Relaxed structures: Pnma TiSi(210) on Pmc21 ScAlN2(010) [wurtzite (10-10)]

1 cell of TiSi(210) on 3 of ScAlN2(010), with [001] along [001]; the film is strained by +2.3% and −1.1% in the plane and +0.1% along its normal. The learned potential PET-MAD placed the film on the substrate, for up to three pairs of terminations. DFT then relaxed up to 6 Å on each side of the interface, with the rest of the substrate held and the rest of the film rigid, and the same atoms of each slab alone.

The strained slab of Pnma TiSi(210) alone (20 Si and 20 Ti atoms), relaxed in r2SCAN+rVV10:
40
Lattice="0 4.9339 0 -9.9652 0 0 0 0 24" pbc="T T F"
Si -6.258 0.087 6.653
Si -1.276 4.059 6.653
Ti -3.708 0.232 7.038
Ti -8.691 3.914 7.037
Si -8.045 1.505 7.335
Si -3.062 2.641 7.336
Ti -0.703 1.496 7.489
Ti -5.686 2.65 7.489
Si -9.006 0.184 9.192
Si -4.024 3.963 9.192
Ti -6.391 0.194 9.306
Ti -1.408 3.953 9.305
Ti -3.41 1.45 9.802
Ti -8.393 2.696 9.8
Si -0.802 1.573 9.996
Si -5.784 2.573 9.997
Si -1.774 0.119 11.606
Si -6.758 4.024 11.606
Ti -9.117 0.205 11.747
Ti -4.136 3.95 11.745
Ti -6.151 1.474 12.251
Ti -1.165 2.665 12.252
Si -3.531 1.558 12.394
Si -8.521 2.597 12.39
Si -4.484 0.102 14.005
Si -9.469 4.051 14.006
Ti -1.881 0.224 14.178
Ti -6.865 3.923 14.179
Ti -8.857 1.493 14.7
Ti -3.875 2.657 14.7
Si -6.246 1.506 14.785
Si -1.264 2.645 14.785
Ti -4.559 0.192 16.502
Ti -9.543 3.959 16.503
Si -7.192 0.18 16.631
Si -2.21 3.972 16.636
Ti -1.563 1.457 16.943
Ti -6.546 2.696 16.942
Si -8.98 1.574 17.357
Si -3.998 2.577 17.357
